Relaxed structures: amorphous Ta60Hf31Al9 oxide

A learned potential made each cell by melting and quenching, and DFT then relaxed it at 0 K.

A cell of the glass, with its volume free (Al3Hf10O72Ta19), relaxed in r2SCAN+rVV10:
104
Lattice="11.1328 0 0 0 11.1328 0 0 0 11.1328" pbc="T T T"
O 10.464 4.514 0.106
Ta 3.313 9.403 0.249
O 3.389 2.74 0.46
O 5.3 0.676 0.645
O 7.518 9.362 0.606
O 10.752 0.1 0.738
Al 9.27 0.984 0.725
O 2.527 11.106 0.865
O 7.622 4.344 1.095
O 6.445 6.989 1.068
O 9.317 6.433 1.174
O 1.367 8.951 1.188
Ta 11.009 7.685 1.335
Ta 9.435 3.997 1.508
O 4.534 9.397 1.61
Hf 3.829 1.324 1.727
O 4.212 5.512 1.655
Hf 6.377 10.612 1.838
Ta 7.927 7.794 1.879
O 8.146 0.465 2.006
O 9.98 2.233 2.086
O 9.701 8.829 2.087
Hf 0.755 10.724 2.138
O 0.379 6.766 2.843
O 1.875 1.113 2.943
O 7.086 9.086 3.086
O 5.469 0.86 3.177
Al 9.022 1.369 3.365
O 7.557 2.491 3.395
O 9.674 4.47 3.43
Ta 4.434 5.846 3.463
O 2.882 7.028 3.525
O 3.894 2.704 3.556
O 5.967 4.525 3.594
O 7.996 6.8 3.602
O 10.224 0.029 3.709
O 0.737 9.348 3.77
O 5.446 7.219 4.024
Ta 5.876 2.597 4.145
O 1.284 3.642 4.148
Ta 1.356 7.593 4.38
Ta 2.325 1.998 4.555
Hf 7.889 4.981 4.575
O 9.461 2.225 4.91
Hf 6.929 8.19 5
O 5.564 9.774 5.045
Ta 10.708 3.532 5.063
O 3.744 5.028 5.095
Ta 10.292 9.75 5.075
O 3.05 0.329 5.25
O 10.582 7.814 5.349
O 8.498 9.477 5.436
O 1.096 5.981 5.518
O 0.688 1.721 5.672
O 6.816 3.537 5.679
O 5.387 1.589 5.809
O 2.192 8.571 5.806
O 9.559 4.925 5.864
O 7.314 6.283 6.005
Ta 4.653 10.881 6.108
Ta 2.388 4.768 6.335
O 2.826 2.84 6.407
O 0.103 10.187 6.614
O 0.545 3.936 6.813
Hf 10.625 6.385 6.946
O 6.231 8.097 7.031
O 8.07 1.573 7.392
Hf 6.282 2.599 7.447
O 3.851 9.583 7.357
Ta 1.815 9.47 7.475
Ta 1.233 1.983 7.624
O 2.801 5.86 7.716
O 5.811 11.054 7.695
O 0.764 7.838 7.775
O 1.983 0.305 7.889
O 6.507 4.649 8.025
Ta 7.014 6.448 8.007
O 8.96 6.786 8.048
O 10.698 1.679 8.413
O 4.546 2.748 8.47
Ta 5.694 9.301 8.544
O 0.144 5.723 8.747
Ta 8.895 1.841 9.011
O 1.966 3.001 9.047
O 8.912 3.808 9.033
O 7.462 9.279 9.04
O 5.566 7.212 9.204
O 2.18 8.966 9.343
Hf 1.871 6.856 9.399
O 6.881 2.308 9.457
Ta 3.613 3.496 9.908
O 7.695 5.886 9.963
O 3.157 5.305 10.088
Hf 9.807 6.188 10.068
O 4.658 9.731 10.057
O 8.843 0.203 10.178
Ta 7.366 3.968 10.325
Al 8.586 9.557 10.337
O 5.453 4.352 10.519
O 9.733 8.227 10.479
O 0.595 6.743 10.944
O 3.296 7.508 11.034
O 8.753 2.524 11.098
Hf 4.926 6.287 11.082

A cell of the glass, with its volume free (Al3Hf9O70Ta19), relaxed in r2SCAN+rVV10:
101
Lattice="10.9376 0 0 0 10.9376 0 0 0 10.9376" pbc="T T T"
O 4.223 0.981 0.018
Ta 2.119 7.981 0.308
O 2.356 9.983 0.277
O 7.914 4.797 0.403
Ta 8.113 6.747 0.432
O 8.945 2.582 0.493
O 0.402 8.776 0.887
O 10.299 10.92 0.871
Ta 5.839 0.44 1.056
O 6.476 7.088 1.247
O 3.791 7.401 1.236
O 0.266 3.706 1.312
O 8.807 8.46 1.262
O 7.606 10.883 1.345
Al 1.1 10.523 1.418
O 6.346 2.445 1.47
O 9.726 5.986 1.458
Ta 2.076 2.925 1.57
O 2.627 4.852 1.678
O 1.506 1.208 1.821
Ta 9.44 3.99 1.752
O 1.514 7.149 2.097
O 3.931 2.775 2.273
O 4.911 10.587 2.482
Hf 10.409 7.616 2.568
Hf 8.977 0.305 2.724
Ta 3.141 6.204 2.804
O 9.303 2.288 2.93
Ta 5.544 3.554 2.913
O 4.85 5.337 3.025
O 1.856 9.935 3.031
O 7.459 4.501 3.116
O 10.121 9.576 3.189
O 1.43 3.014 3.671
O 10.026 4.413 3.657
O 8.976 6.92 3.733
Hf 3.756 9.861 3.962
Al 10.614 2.668 4.115
O 7.76 10.783 4.12
O 10.786 0.821 4.245
O 1.965 5.532 4.299
O 3.585 7.661 4.318
O 6.033 2.572 4.405
O 0.526 7.958 4.455
Ta 0.536 10.052 4.524
Ta 8.441 5.304 4.596
O 3.946 0.706 4.751
O 3.879 3.621 4.889
O 5.35 9.19 5.128
Ta 2.023 3.628 5.428
Al 6.788 10.196 5.403
O 2.203 10.003 5.565
Ta 0.853 6.494 5.677
O 7.253 6.471 5.706
Ta 4.721 2.052 5.755
O 0.099 2.99 5.828
O 10.117 5.897 5.805
O 8.483 3.882 5.931
O 6.159 0.713 6.206
Ta 4.51 7.576 6.156
O 10.847 10.006 6.424
O 2.762 2.225 6.642
O 7.729 9.305 6.584
O 1.638 5.005 6.685
O 4.467 5.795 6.708
O 3.207 8.37 7.132
O 0.868 7.577 7.278
O 8.737 0.98 7.429
Hf 9.596 3.157 7.423
O 5.457 2.787 7.467
Ta 7.364 7.08 7.502
Hf 1.6 9.538 7.504
O 5.749 8.035 7.582
Hf 9.221 9.954 7.66
O 9.175 7.671 7.779
O 6.78 5.384 8.049
Hf 6.746 1.282 8.086
O 0.424 2.431 8.378
O 5.132 0.009 8.481
Ta 4.944 4.732 8.481
O 10.014 4.834 8.451
O 2.411 0.231 8.619
O 3.214 3.87 8.555
Ta 2.179 2.288 8.732
Hf 10.686 6.616 8.744
O 7.941 2.963 8.751
O 10.928 9.522 9.051
O 8.381 10.028 9.514
O 4.531 6.156 9.575
O 7.148 7.28 9.748
O 3.525 8.522 9.779
Ta 3.942 10.469 9.817
O 5.652 3.844 10.027
O 1.361 6.854 10.004
O 6.698 1.227 10.164
O 9.662 7.441 10.226
Ta 7.313 3.019 10.55
O 2.176 2.591 10.59
Hf 5.298 7.646 10.643
Ta 9.699 9.457 10.706
O 5.502 9.713 10.889

A cell of the glass, with its volume free (Al2Hf10O68Ta18), relaxed in r2SCAN+rVV10:
98
Lattice="10.9673 0 0 0 10.9673 0 0 0 10.9673" pbc="T T T"
Hf 0.458 0.613 0.218
O 4.918 3.913 0.333
O 8.713 3.959 0.307
O 2.482 10.563 0.338
O 10.791 9.605 0.443
O 1.651 7.055 0.53
O 10.001 7.3 0.536
O 1.251 2.49 0.611
Ta 3.05 3.015 0.628
Hf 6.844 4.119 1.135
Hf 10.042 5.212 1.284
Ta 3.423 7.514 1.397
Al 8.07 0.88 1.536
O 9.821 1.225 1.503
O 7.075 2.309 1.641
O 8.132 5.838 1.733
Ta 0.26 8.169 1.811
O 4.412 9.117 1.808
O 5.12 6.402 1.915
O 7.078 8.615 1.914
O 3.542 1.632 1.988
O 2.022 8.788 2.145
O 1.072 0.488 2.196
O 3.111 4.075 2.364
Hf 3.013 10.609 2.44
O 10.477 3.71 2.541
Ta 6.906 6.978 2.694
O 0.119 6.463 2.764
Ta 0.053 1.955 3.021
O 2.875 6.597 3.017
O 7.636 10.917 3.006
O 6.414 4.709 3.148
O 10.631 9.185 3.284
Ta 6.099 9.735 3.374
Al 3.278 2.631 3.456
Hf 4.378 5.311 3.607
O 4.7 10.906 3.611
O 1.654 2.325 3.963
O 5.663 7.925 3.951
O 8.131 7.202 4.185
O 4.638 3.31 4.259
O 2.112 10.254 4.254
O 10.037 1.081 4.369
Hf 1.358 6.256 4.482
O 7.108 1.877 4.926
Ta 6.613 3.675 4.997
Ta 0.549 9.662 5.008
Hf 8.345 0.396 5.246
O 0.231 4.895 5.193
O 6.952 9.792 5.177
O 3.102 5.611 5.316
O 5.534 5.554 5.342
O 8.288 4.383 5.372
O 1.004 7.913 5.48
O 9.437 9.463 5.622
Ta 8.127 8.115 5.816
O 3.201 3.365 6.487
O 0.631 10.847 6.467
Hf 9.837 4.861 6.581
O 9.174 6.845 6.632
O 5.833 3.606 6.701
Ta 4.336 4.906 6.774
O 8.924 0.786 7.151
O 6.843 7.971 7.349
O 10.058 3.072 7.511
O 3.598 0.604 7.784
Hf 10.913 1.13 7.824
O 0.344 5.449 8.004
Ta 3.185 2.385 8.096
O 5.408 6.012 8.122
O 6.741 10.606 8.186
O 1.385 2.509 8.321
O 2.999 5.776 8.345
O 8.385 4.976 8.351
O 3.689 9.044 8.537
O 4.441 3.751 8.658
Ta 7.269 6.492 8.757
Ta 5.596 9.209 8.797
O 9.6 10.061 8.959
Ta 8.117 0.565 9.136
O 0.773 7.802 9.14
O 1.198 0.065 9.238
O 7.696 2.375 9.222
O 8.835 7.394 9.283
Hf 9.375 3.522 9.431
Ta 1.367 5.925 9.422
Ta 3.148 10.657 9.517
O 10.049 1.525 9.719
Ta 4.55 5.29 9.86
O 6.406 7.981 9.876
Ta 10.194 8.523 9.854
O 3.417 1.775 10.084
O 5.003 10.438 10.116
O 6.53 5.45 10.269
O 10.929 4.855 10.435
O 2.653 4.631 10.507
O 4.03 6.956 10.611
O 7.852 0.096 10.918

A cell of the glass, with its volume free (Al3Hf10O72Ta19), relaxed in r2SCAN+rVV10:
104
Lattice="10.9523 0 0 0 10.9523 0 0 0 10.9523" pbc="T T T"
O 9.742 1.909 0.24
O 7.874 8.28 0.176
Hf 5.122 1.635 0.272
O 10.127 6.762 0.296
O 4.074 5.808 0.483
O 6.453 0.159 0.628
O 5.236 8.53 0.567
O 1.127 0.707 0.703
Ta 9.692 8.582 0.682
Hf 5.709 4.61 0.904
Ta 0.477 2.383 1.014
O 7.468 5.657 0.959
Al 2.669 0.051 1.083
Hf 3.563 7.626 1.056
Ta 6.722 9.403 1.202
Ta 9.195 5.395 1.486
O 1.667 7.019 1.849
O 8.705 9.976 1.826
O 3.68 1.215 1.917
O 2.744 9.484 1.899
O 5.382 2.843 2.115
O 0.01 9.074 2.055
O 0.091 4.735 2.234
O 8.613 3.665 2.297
O 3.214 4.405 2.519
O 10.12 1.345 2.723
O 1.443 2.54 2.777
O 9.205 6.918 2.786
O 5.872 5.195 2.994
Ta 1.647 5.396 2.997
O 6.243 9.181 3.027
Ta 3.731 2.695 3.191
Ta 1.591 8.646 3.206
O 3.67 7.578 3.276
Ta 9.855 10.32 3.41
O 0.956 10.748 3.436
O 7.48 0.901 3.698
Ta 8.638 2.498 3.724
O 1.517 6.935 4.251
O 8.435 9.288 4.303
Ta 0.698 1.501 4.366
O 2.714 1.52 4.484
O 10.246 3.121 4.528
O 10.857 8.791 4.461
Ta 6.507 10.414 4.45
O 4.754 10.932 4.525
O 1.782 4.537 4.726
Ta 9.013 7.328 4.73
O 4.737 3.192 4.838
O 7.514 3.578 4.759
Ta 6.112 4.955 4.775
O 2.515 9.252 4.911
O 9.902 0.584 4.976
O 7.348 6.478 5.028
O 10.029 5.817 5.154
Ta 3.496 7.353 5.223
O 4.45 5.759 5.347
Al 3.141 0.024 5.38
Hf 0.233 4.378 5.903
O 1.302 0.037 6.004
O 4.777 8.414 5.985
O 0.764 2.378 6.238
O 6.76 10.003 6.274
O 9.56 8.115 6.433
Hf 0.745 8.958 6.44
O 2.106 7.288 6.644
O 6.525 1.574 6.721
O 3.752 0.846 6.851
Hf 4.784 2.691 6.941
O 6.122 4.37 6.946
Al 5.973 8.697 7.29
Ta 0.267 1.049 7.604
O 6.399 7.087 7.626
O 10.473 10.201 7.605
O 0.21 4.691 7.797
O 2.244 9.359 7.962
Ta 6.566 0.311 8.092
O 3.466 3.546 8.109
Ta 6.978 5.475 8.325
O 5.084 9.846 8.312
O 0.21 7.58 8.379
Hf 9.248 8.62 8.389
O 7.498 9.485 8.435
O 9.962 2.056 8.479
O 8.44 4.17 8.672
O 3.596 6.255 8.659
Hf 3.366 10.895 8.668
O 1.639 1.042 8.786
O 8.684 6.669 8.764
Ta 2.177 7.432 8.787
O 5.168 1.399 8.972
O 7.818 1.036 9.256
Hf 10.371 5.627 9.302
Hf 3.064 4.571 9.762
O 5.994 5.196 9.788
Ta 8.586 2.667 9.913
O 1.414 5.904 9.854
O 10.147 9.402 10.101
O 2.669 8.35 10.364
O 3.699 0.184 10.636
O 4.307 3.383 10.797
O 9.715 4.353 10.813
O 6.934 2.922 10.903
O 1.539 3.399 10.862

A cell of the glass, with its volume free (Al3Hf9O70Ta19), relaxed in r2SCAN+rVV10:
101
Lattice="10.7289 0 0 0 10.7289 0 0 0 10.7289" pbc="T T T"
O 5.319 1.196 0.039
O 4.875 3.782 0.055
Ta 4.084 10.409 0.133
O 7.767 2.222 0.296
O 0.247 3.188 0.346
O 9.29 6.798 0.348
Al 5.338 7.858 0.347
O 3.641 8.549 0.471
O 7.102 7.84 0.573
Ta 10.188 10.324 0.691
O 8.204 10.366 0.768
O 1.403 7.235 1.14
Ta 6.901 0.833 1.316
Ta 4.066 2.742 1.363
O 3.305 0.798 1.486
O 1.254 10.206 1.456
O 9.183 4.225 1.637
O 5.6 9.989 1.617
O 2.051 2.704 2.028
O 4.919 7.22 2.024
Ta 8.365 7.479 2.011
O 10.309 1.243 2.099
O 9.747 8.94 2.201
Ta 2.849 7.649 2.275
O 5.514 1.987 2.431
Ta 0.129 3.399 2.493
O 4.253 4.146 2.552
Ta 1.653 0.845 2.79
O 7.278 6.08 2.794
O 7.697 1.208 3.043
O 0.751 4.979 3.14
O 7.303 8.725 3.051
O 3.546 9.216 3.103
Hf 5.289 5.608 3.427
Ta 5.481 9.085 3.418
O 3.174 6.211 3.487
O 9.547 6.826 3.498
O 1.416 7.894 3.646
O 9.337 3.272 3.905
O 0.679 2.188 3.991
Al 6.389 2.346 3.991
O 6.742 4.088 3.963
O 0.429 10.498 4.038
Ta 10.408 8.715 4.057
O 2.917 0.827 4.213
Hf 9.485 1.237 4.309
Hf 8.504 5.126 4.358
O 5.346 7.52 4.514
O 5.434 10.534 4.608
Hf 1.404 6.095 4.783
O 9.039 9.614 5.05
O 4.887 2.448 5.126
O 7.393 1.762 5.384
O 2.462 4.416 5.424
O 5.105 5.248 5.542
O 7.882 6.667 5.626
Ta 4.062 0.666 5.693
O 10.473 5.187 5.715
O 10.699 7.707 5.688
O 2.62 7.1 6.141
Ta 3.949 3.861 6.273
O 9.629 1.514 6.36
O 8.361 4.106 6.414
Hf 6.005 6.96 6.387
O 6.913 8.876 6.511
O 2.862 10.044 6.461
Hf 8.961 8.251 6.717
O 3.395 2.045 7.039
Ta 7.688 2.39 7.112
O 5.282 0.231 7.236
Ta 2.89 8.377 7.396
Ta 9.914 4.741 7.475
O 4.748 8.135 7.639
O 10.141 9.675 7.602
O 6.148 3.126 7.825
O 0.974 4.036 7.776
O 6.711 5.954 7.943
O 3.921 4.676 7.972
O 9.45 6.564 7.982
O 7.791 0.598 8.134
Ta 10.076 0.702 8.075
O 1.083 1.232 8.053
Ta 6.474 9.848 8.137
Al 2.719 1.373 8.526
O 9.182 2.943 8.479
O 1.728 7.831 8.735
O 7.936 8.547 8.655
Hf 5.542 4.671 9.164
O 3.179 10.577 9.228
Ta 1.387 3.905 9.645
O 10.302 4.973 9.567
Hf 7.726 6.808 9.632
O 5.608 9.42 9.819
O 2.736 2.547 9.853
O 10.02 0.868 10.005
O 7.622 4.733 9.998
O 5.559 6.496 10.013
O 2.093 5.457 10.182
Hf 0.502 7.013 10.172
O 10.533 8.922 10.28
Ta 8.985 3.577 10.629

A cell of the glass, with its volume free (Al3Hf10O72Ta19), relaxed in r2SCAN+rVV10:
104
Lattice="11.0597 0 0 0 11.0597 0 0 0 11.0597" pbc="T T T"
Ta 6.169 6.114 0.024
O 9.553 5.479 0.249
O 7.185 4.428 0.492
O 2.489 8.163 0.504
Ta 2.046 3.611 0.686
Hf 9.124 3.545 0.809
O 7.773 7.071 0.766
O 4.82 4.959 0.899
O 7.073 10.304 0.935
O 10.184 1.728 0.99
Hf 5.772 3.05 1.116
O 5.385 7.662 1.195
O 0.269 3.969 1.342
Ta 9.894 7.074 1.253
O 7.625 2.163 1.429
Hf 3.436 6.614 1.409
O 3.688 2.853 1.588
O 3.041 10.449 1.558
Ta 6.993 8.68 1.826
O 1.648 1.729 2.003
O 9.024 8.638 2.121
O 5.337 1.052 2.164
O 0.42 6.592 2.164
O 2.318 4.881 2.414
Ta 3.432 1.022 2.503
Ta 7.357 0.53 2.571
O 9.283 0.279 2.738
O 0.612 9.627 2.728
O 9.652 3.491 2.949
Al 2.288 9.488 2.913
Hf 10.896 1.833 3.004
O 5.731 3.576 3.126
O 3.234 8.01 3.097
Al 10.025 9.776 3.09
Ta 0.046 4.952 3.208
O 4.492 5.929 3.237
O 9.251 5.952 3.164
O 6.936 9.872 3.341
O 6.794 7.299 3.46
Hf 3.758 4.076 3.638
O 2.948 10.804 3.968
O 0.902 3.345 4.082
O 7.304 1.485 4.188
O 3.468 2.092 4.155
Al 6.649 3.02 4.506
Ta 7.899 6.205 4.496
Ta 4.484 7.322 4.558
O 9.647 9.222 4.648
O 10.89 0.946 4.755
O 0.336 5.614 4.942
O 5.256 8.959 4.941
O 7.606 4.405 5.061
O 3.101 4.655 5.386
O 5.374 3.25 5.743
O 5.892 6.268 5.705
Hf 3.21 0.848 5.79
O 3.173 7.4 5.817
O 5.147 0.4 5.867
O 8.835 6.964 5.864
Hf 1.279 4.175 6.024
Ta 9.922 8.604 6.344
O 0.663 8.171 6.469
O 2.226 10.335 6.481
O 1.754 2.115 6.59
Ta 5.757 9.857 6.558
Hf 10.607 1.187 6.681
O 7.563 9.359 6.667
O 10.56 3.414 6.848
Ta 5.854 4.675 6.813
O 9.977 10.386 7.133
Ta 2.408 8.589 7.252
O 8.828 1.737 7.386
O 4.375 9.022 7.53
O 7.247 3.931 7.783
O 3.851 1.499 7.888
Ta 9.1 3.555 8.128
O 1.878 4.162 8.081
O 4.529 4.885 8.056
O 9.421 8.223 8.186
O 2.318 6.817 8.27
O 6.271 10.898 8.344
O 9.449 5.383 8.442
O 0.522 1.205 8.559
Hf 8.223 9.984 8.585
Ta 2.191 2.285 8.701
O 2.005 9.284 8.981
Ta 3.093 5.481 9.251
Ta 4.82 0.579 9.424
O 6.909 6.056 9.401
Hf 8.788 6.961 9.561
O 7.54 8.618 9.725
O 9.223 0.099 9.856
O 9.437 2.924 9.9
O 2.9 0.818 9.995
O 3.219 3.488 10.021
O 4.378 6.542 10.202
O 4.444 10.011 10.314
Ta 10.734 0.983 10.412
O 1.043 2.581 10.416
O 5.571 1.857 10.483
O 10.27 7.896 10.742
Ta 2.532 9.823 10.705
O 2.168 5.462 11.04
O 0.771 10.67 10.992
